Relaxed structures: P4/nmm WO3(001) on Fm-3m Cs2SnCl6(100)

2 cells of WO3(001) on 1 of Cs2SnCl6(100), with [1-10] along [011]; the film is strained by −3.0% and −3.0% in the plane and +2.6% along its normal. The learned potential PET-MAD placed the film on the substrate, for up to three pairs of terminations. DFT then relaxed up to 6 Å on each side of the interface, with the rest of the substrate held and the rest of the film rigid, and the same atoms of each slab alone.

The interface (24 Cl, 8 Cs, 72 O, 4 Sn and 24 W atoms), relaxed in r2SCAN+rVV10:
132
Lattice="7.2744 0 0 0 7.2744 0 0 0 60.48" pbc="T T F"
Cl 3.633 3.631 6.561
Cs 3.63 7.272 6.756
Cl 1.907 1.899 9.044
Cl 5.361 1.898 9.039
Sn 3.636 3.632 9.027
Cl 1.911 5.366 9.044
Cl 5.363 5.363 9.036
Cl 3.64 3.636 11.48
Cs 0.003 3.636 11.619
Cs 3.639 7.272 11.677
Cl 7.272 7.273 11.785
Sn 0 0 14.242
Cl 1.734 1.734 14.242
Cl 5.541 1.734 14.242
Cl 1.734 5.541 14.242
Cl 5.541 5.541 14.242
Cl 0 0 16.693
Cs 3.637 0 16.814
Cs 0 3.637 16.814
Cl 3.637 3.637 16.934
Cl 1.904 1.904 19.385
Cl 5.371 1.904 19.385
Sn 3.637 3.637 19.385
Cl 1.904 5.371 19.385
Cl 5.371 5.371 19.385
Cl 3.637 3.637 21.839
Cs 0.002 3.635 21.941
Cs 3.638 7.273 21.986
Cl 0.004 7.27 22.108
Cl 5.54 1.718 24.54
Cl 1.735 5.548 24.545
Cl 5.544 5.539 24.549
Cl 1.731 1.726 24.555
Sn 0 7.27 24.563
Cs 7.273 3.634 26.785
Cl 7.27 7.27 27.051
O 5.33 1.923 28.567
O 1.941 5.352 28.566
W 5.424 1.831 30.248
W 1.85 5.444 30.247
O 1.476 0.022 30.536
O 0.025 2.167 30.511
O 7.249 5.11 30.513
O 5.798 7.254 30.538
O 3.594 1.47 30.635
O 2.162 3.594 30.629
O 5.112 3.682 30.628
O 3.681 5.807 30.631
W 1.79 1.803 31.038
W 5.484 5.473 31.038
O 5.475 1.81 32.627
O 1.802 5.466 32.626
O 1.751 1.782 32.76
O 5.52 5.495 32.76
W 5.458 1.816 34.361
W 1.815 5.457 34.361
O 1.497 0.001 34.704
O 5.781 0.001 34.703
O 3.638 1.497 34.705
O 0 2.144 34.708
O 2.144 3.638 34.703
O 5.134 3.638 34.704
O 0.001 5.134 34.705
O 3.637 5.781 34.708
W 1.817 1.818 35.032
W 5.454 5.455 35.032
O 5.455 1.82 36.662
O 1.818 5.457 36.662
O 1.819 1.82 36.771
O 5.456 5.457 36.771
W 5.455 1.817 38.4
W 1.818 5.455 38.4
O 1.497 0.001 38.728
O 5.781 0.001 38.726
O 3.638 1.497 38.729
O 0 2.144 38.732
O 2.144 3.638 38.726
O 5.134 3.638 38.728
O 0.001 5.134 38.729
O 3.637 5.781 38.732
W 1.817 1.818 39.056
W 5.454 5.455 39.056
O 5.455 1.82 40.685
O 1.818 5.457 40.685
O 1.819 1.82 40.795
O 5.456 5.457 40.795
W 5.455 1.817 42.423
W 1.818 5.455 42.423
O 5.781 0.001 42.749
O 2.144 3.638 42.749
O 1.497 0.001 42.751
O 3.638 1.497 42.752
O 0 2.144 42.755
O 5.134 3.638 42.751
O 0.001 5.134 42.752
O 3.637 5.781 42.755
W 1.817 1.818 43.079
W 5.454 5.455 43.079
O 5.455 1.82 44.709
O 1.818 5.457 44.709
O 1.819 1.82 44.818
O 5.456 5.457 44.818
W 5.455 1.817 46.447
W 1.818 5.455 46.447
O 1.497 0.001 46.775
O 5.781 0.001 46.773
O 3.638 1.497 46.776
O 0 2.144 46.779
O 2.144 3.638 46.773
O 5.134 3.638 46.775
O 0.001 5.134 46.776
O 3.637 5.781 46.779
W 1.817 1.818 47.102
W 5.454 5.455 47.102
O 1.818 1.821 48.838
O 5.457 1.822 48.819
O 1.82 5.459 48.819
O 5.455 5.458 48.838
W 5.46 1.817 50.529
W 1.823 5.454 50.529
O 5.781 0.028 50.989
O 3.67 1.496 50.995
O 7.248 2.139 50.997
O 5.138 3.607 50.998
O 2.144 3.665 50.989
O 0.033 5.133 50.995
O 3.61 5.777 50.997
O 1.501 7.244 50.998
W 1.823 1.817 51.332
W 5.46 5.454 51.332
O 1.824 1.828 53.015
O 5.461 5.465 53.015

The strained slab of P4/nmm WO3(001) alone (72 O and 24 W atoms), relaxed in r2SCAN+rVV10:
96
Lattice="7.2744 0 0 0 7.2744 0 0 0 38.4" pbc="T T F"
O 5.447 1.833 7.017
O 1.81 5.47 7.017
W 5.45 1.834 8.701
W 1.812 5.471 8.701
O 1.471 0.047 9.041
O 3.598 1.492 9.044
O 0.026 2.174 9.039
O 2.154 3.619 9.042
O 5.108 3.685 9.041
O 7.236 5.129 9.044
O 3.664 5.811 9.039
O 5.791 7.257 9.042
W 1.812 1.833 9.506
W 5.449 5.471 9.506
O 5.452 1.833 11.095
O 1.815 5.47 11.094
O 1.81 1.834 11.227
O 5.447 5.471 11.227
W 5.45 1.831 12.827
W 1.813 5.468 12.826
O 1.491 0.014 13.172
O 5.776 0.015 13.17
O 3.633 1.51 13.173
O 7.269 2.158 13.176
O 2.138 3.652 13.17
O 5.128 3.651 13.172
O 7.27 5.147 13.173
O 3.631 5.795 13.176
W 1.811 1.832 13.5
W 5.449 5.469 13.5
O 5.449 1.833 15.129
O 1.812 5.47 15.129
O 1.813 1.833 15.239
O 5.45 5.47 15.239
W 5.45 1.831 16.867
W 1.812 5.468 16.867
O 1.491 0.014 17.195
O 5.776 0.015 17.194
O 3.633 1.51 17.196
O 7.269 2.158 17.2
O 2.138 3.652 17.194
O 5.128 3.651 17.195
O 7.27 5.147 17.196
O 3.631 5.795 17.2
W 1.811 1.832 17.523
W 5.449 5.469 17.523
O 5.449 1.833 19.153
O 1.812 5.47 19.153
O 1.813 1.833 19.262
O 5.45 5.47 19.262
W 5.45 1.831 20.891
W 1.812 5.468 20.891
O 1.491 0.014 21.219
O 5.776 0.015 21.217
O 3.633 1.51 21.22
O 7.269 2.158 21.223
O 2.138 3.652 21.217
O 5.128 3.651 21.219
O 7.27 5.147 21.22
O 3.631 5.795 21.223
W 1.811 1.832 21.547
W 5.449 5.469 21.547
O 5.449 1.833 23.176
O 1.812 5.47 23.176
O 1.813 1.833 23.286
O 5.45 5.47 23.286
W 5.45 1.831 24.914
W 1.812 5.468 24.914
O 1.491 0.014 25.242
O 5.776 0.015 25.241
O 3.633 1.51 25.243
O 7.269 2.158 25.246
O 2.138 3.652 25.241
O 5.128 3.651 25.242
O 7.27 5.147 25.243
O 3.631 5.795 25.246
W 1.811 1.832 25.57
W 5.449 5.469 25.57
O 1.812 1.835 27.305
O 5.452 1.835 27.287
O 1.815 5.473 27.287
O 5.449 5.472 27.305
W 5.454 1.83 28.996
W 1.817 5.467 28.996
O 5.775 0.041 29.456
O 3.665 1.509 29.462
O 7.242 2.153 29.465
O 5.132 3.62 29.466
O 2.138 3.678 29.456
O 0.028 5.147 29.462
O 3.605 5.79 29.465
O 1.495 7.257 29.466
W 1.817 1.83 29.799
W 5.454 5.467 29.799
O 1.818 1.841 31.483
O 5.455 5.478 31.483
